Relaxed crystal structures

PbZr4S8 (R-3m), relaxed in r2SCAN+rVV10:
{"group": "R-3m", "cell": {"a": 7.27, "c": 20.961}, "sites": [["Pb", "3a", 0, 0, 0], ["Zr", "3b", 0, 0, 0.5], ["Zr", "9d", 0.5, 0, 0.5], ["S", "6c", 0, 0, 0.237], ["S", "18h", 0.1656, 0.8344, 0.5725]]}

Ba2Zr3S8 (C2/m), relaxed in r2SCAN+rVV10:
{"group": "C2/m", "cell": {"a": 12.806, "b": 3.827, "c": 14.65, "beta": 110.13}, "sites": [["Ba", "4i", 0.3003, 0, 0.382], ["Zr", "2a", 0, 0, 0], ["Zr", "4i", 0.49, 0, 0.219], ["S", "4i", 0.6154, 0, 0.3945], ["S", "4i", 0.1097, 0, 0.1817], ["S", "4i", 0.3824, 0, 0.0331], ["S", "4i", 0.8697, 0, 0.2437]]}
